Relaxed structures: Im-3m V(100) on Cmcm HfSi2(021)

10 cells of V(100) on 3 of HfSi2(021), with [01-1] along [1-12]; the film is strained by +2.1% and −1.8% in the plane and −0.1% along its normal. The learned potential PET-MAD placed the film on the substrate, for up to three pairs of terminations. DFT then relaxed up to 6 Å on each side of the interface, with the rest of the substrate held and the rest of the film rigid, and the same atoms of each slab alone.

The interface (Hf24Si48V80), relaxed in r2SCAN+rVV10:
152
Lattice="-1.8248 8.1304 0 -10.9485 0 0 0 0 38.4" pbc="T T F"
Si -9.119 4.949 7.395
Si -5.47 4.949 7.395
Si -1.82 4.949 7.395
Si -9.121 1.181 7.832
Si -5.472 1.181 7.832
Si -1.822 1.181 7.832
Hf -10.946 6.688 8.505
Hf -7.297 6.688 8.505
Hf -3.647 6.688 8.505
Hf -10.949 3.204 8.675
Hf -7.299 3.204 8.675
Hf -3.65 3.204 8.675
Si -10.946 0.478 9.333
Si -7.297 0.478 9.333
Si -3.647 0.478 9.333
Si -9.123 5.131 9.719
Si -5.473 5.131 9.719
Si -1.824 5.131 9.719
Si -9.124 2.928 10.639
Si -5.474 2.928 10.639
Si -1.825 2.928 10.639
Si -10.948 7.724 11.06
Si -7.298 7.724 11.06
Si -3.649 7.724 11.06
Hf -10.948 5.036 11.708
Hf -7.299 5.036 11.708
Hf -3.649 5.036 11.708
Hf -10.949 1.483 11.98
Hf -7.3 1.483 11.98
Hf -3.65 1.483 11.98
Si -9.124 6.913 12.643
Si -5.474 6.913 12.643
Si -1.825 6.913 12.643
Si -9.124 3.543 12.99
Si -5.474 3.543 12.99
Si -1.825 3.543 12.99
Si -9.124 1.341 13.922
Si -5.474 1.341 13.922
Si -1.825 1.341 13.922
Si -10.934 6.103 14.298
Si -7.327 6.107 14.29
Si -3.631 6.099 14.275
Hf -3.629 3.38 14.918
Hf -10.925 3.398 14.975
Hf -7.342 3.395 14.95
Hf -9.151 8.01 15.222
Hf -5.471 7.985 15.189
Hf -1.804 7.979 15.227
Si -5.506 5.273 15.781
Si -1.789 5.276 15.935
Si -9.164 5.303 15.961
Si -5.527 2.006 16.232
Si -9.143 1.915 16.349
Si -1.726 1.904 16.265
Si -3.612 7.844 17.193
Si -7.322 8.014 17.182
Si -10.943 7.866 17.251
Si -3.654 4.491 17.402
Si -7.362 4.477 17.547
Si -10.962 4.442 17.699
Hf -3.63 1.734 17.986
Hf -5.583 6.374 18.202
Hf -10.962 1.659 18.446
Hf -7.282 1.811 18.394
Hf -1.832 6.271 18.544
Hf -8.976 6.478 18.464
Si -5.417 3.836 18.887
Si -9.385 3.854 19.412
Si -5.137 0.386 19.554
Si -2.857 3.609 19.58
Si -3.865 7.766 19.614
Si -10.849 8.105 19.642
V -7.252 4.496 20.517
V -11.685 3.764 20.66
V -3.872 5.479 20.735
V -4.98 2.596 20.813
V -10.438 5.981 20.806
V -2.589 1.531 20.896
V -9.142 2.021 20.939
V -6.956 0.181 21.037
V -6.128 6.756 20.954
V -1.916 7.853 21.018
V -7.155 2.409 22.225
V -3.005 3.369 22.227
V -9.699 4.07 22.165
V -1.449 5.714 22.204
V -4.697 0.767 22.329
V -0.427 1.756 22.261
V -5.583 4.822 22.329
V -8.196 6.37 22.272
V -3.988 7.416 22.301
V -10.755 8.108 22.343
V -9.31 2.088 23.735
V -5.134 2.805 23.728
V -0.899 3.695 23.698
V -7.649 4.496 23.715
V -3.475 5.324 23.714
V -6.805 0.407 23.797
V -2.559 1.287 23.772
V -10.245 6.069 23.752
V -6.047 6.954 23.792
V -1.842 7.773 23.767
V -3.015 3.292 25.222
V -9.768 4.093 25.22
V -5.57 4.907 25.242
V -1.364 5.707 25.229
V -8.86 0.027 25.279
V -4.671 0.848 25.281
V -0.472 1.671 25.26
V -7.235 2.477 25.251
V -8.129 6.524 25.258
V -3.92 7.352 25.265
V -6.754 0.438 26.703
V -2.557 1.251 26.703
V -9.309 2.064 26.703
V -5.112 2.877 26.703
V -0.915 3.69 26.703
V -7.667 4.503 26.703
V -3.47 5.316 26.703
V -10.221 6.13 26.703
V -6.024 6.942 26.703
V -1.827 7.756 26.703
V -8.853 0.03 28.226
V -4.656 0.843 28.226
V -0.459 1.656 28.226
V -7.211 2.469 28.226
V -3.014 3.282 28.226
V -9.765 4.095 28.226
V -5.568 4.908 28.226
V -1.371 5.721 28.226
V -8.123 6.534 28.226
V -3.926 7.347 28.226
V -6.755 0.432 29.723
V -2.557 1.245 29.723
V -9.309 2.058 29.723
V -5.112 2.871 29.723
V -0.915 3.684 29.723
V -7.667 4.497 29.723
V -3.47 5.31 29.723
V -10.222 6.123 29.723
V -6.025 6.936 29.723
V -1.828 7.75 29.723
V -8.854 0.022 31.057
V -4.657 0.835 31.057
V -0.46 1.648 31.057
V -7.212 2.461 31.057
V -3.015 3.274 31.057
V -9.767 4.087 31.057
V -5.57 4.9 31.057
V -1.373 5.713 31.057
V -8.124 6.526 31.057
V -3.927 7.339 31.057

The strained slab of Im-3m V(100) alone (V80), relaxed in r2SCAN+rVV10:
80
Lattice="-1.8248 8.1304 0 -10.9485 0 0 0 0 24" pbc="T T F"
V -6.743 0.435 6.967
V -2.546 1.247 6.967
V -9.298 2.061 6.967
V -5.101 2.875 6.967
V -0.904 3.687 6.967
V -7.656 4.5 6.967
V -3.458 5.313 6.967
V -10.21 6.127 6.967
V -6.013 6.939 6.967
V -1.816 7.752 6.967
V -8.839 0.037 8.261
V -4.643 0.85 8.261
V -0.446 1.663 8.262
V -7.197 2.476 8.261
V -3 3.289 8.261
V -9.752 4.102 8.261
V -5.555 4.915 8.262
V -1.358 5.728 8.262
V -8.11 6.541 8.261
V -3.913 7.354 8.262
V -6.739 0.448 9.747
V -2.543 1.262 9.747
V -9.294 2.074 9.747
V -5.097 2.888 9.747
V -0.9 3.701 9.747
V -7.652 4.513 9.747
V -3.455 5.327 9.747
V -10.207 6.14 9.747
V -6.01 6.953 9.747
V -1.813 7.766 9.747
V -8.836 0.046 11.273
V -4.64 0.859 11.273
V -0.442 1.673 11.273
V -7.194 2.485 11.273
V -2.997 3.299 11.273
V -9.749 4.112 11.273
V -5.552 4.925 11.274
V -1.355 5.738 11.273
V -8.107 6.551 11.273
V -3.91 7.364 11.274
V -6.737 0.455 12.72
V -2.54 1.268 12.72
V -9.292 2.081 12.72
V -5.095 2.894 12.72
V -0.898 3.707 12.72
V -7.65 4.52 12.72
V -3.453 5.333 12.72
V -10.204 6.146 12.72
V -6.007 6.959 12.72
V -1.81 7.772 12.72
V -8.836 0.046 14.242
V -4.639 0.859 14.242
V -0.442 1.673 14.242
V -7.194 2.486 14.242
V -2.997 3.299 14.242
V -9.748 4.112 14.242
V -5.551 4.925 14.242
V -1.354 5.738 14.242
V -8.106 6.551 14.242
V -3.909 7.364 14.242
V -6.738 0.449 15.74
V -2.541 1.262 15.74
V -9.292 2.075 15.74
V -5.095 2.888 15.74
V -0.898 3.701 15.74
V -7.65 4.514 15.74
V -3.453 5.327 15.74
V -10.205 6.14 15.74
V -6.008 6.953 15.74
V -1.811 7.766 15.74
V -8.837 0.039 17.073
V -4.64 0.852 17.073
V -0.443 1.665 17.073
V -7.195 2.478 17.073
V -2.998 3.291 17.073
V -9.75 4.104 17.073
V -5.553 4.917 17.073
V -1.356 5.73 17.073
V -8.107 6.543 17.073
V -3.91 7.356 17.073
